Relaxed crystal structures

Y2Se3 (Fddd), relaxed in r2SCAN+rVV10:
{"group": "Fddd", "origin": 2, "cell": {"a": 8.176, "b": 11.46, "c": 24.404}, "sites": [["Y", "16g", 0.125, 0.125, 0.0409], ["Y", "16g", 0.125, 0.125, 0.3779], ["Se", "16e", 0.368, 0.125, 0.125], ["Se", "32h", 0.1178, 0.3729, 0.2063]]}

Ba(H2Se)(SeH)2 (Pmc21), relaxed in r2SCAN+rVV10:
{"group": "Pmc2_1", "cell": {"a": 4.695, "b": 9.821, "c": 7.045}, "sites": [["Ba", "2a", 0, 0.1762, 0], ["H", "2b", 0.5, 0.1097, 0.4357], ["H", "2b", 0.5, 0.405, 0.2002], ["H", "4c", 0.2235, 0.3885, 0.5126], ["Se", "2a", 0, 0.2785, 0.5077], ["Se", "2b", 0.5, -0.021, 0.768], ["Se", "2b", 0.5, 0.4102, 0.9914]]}
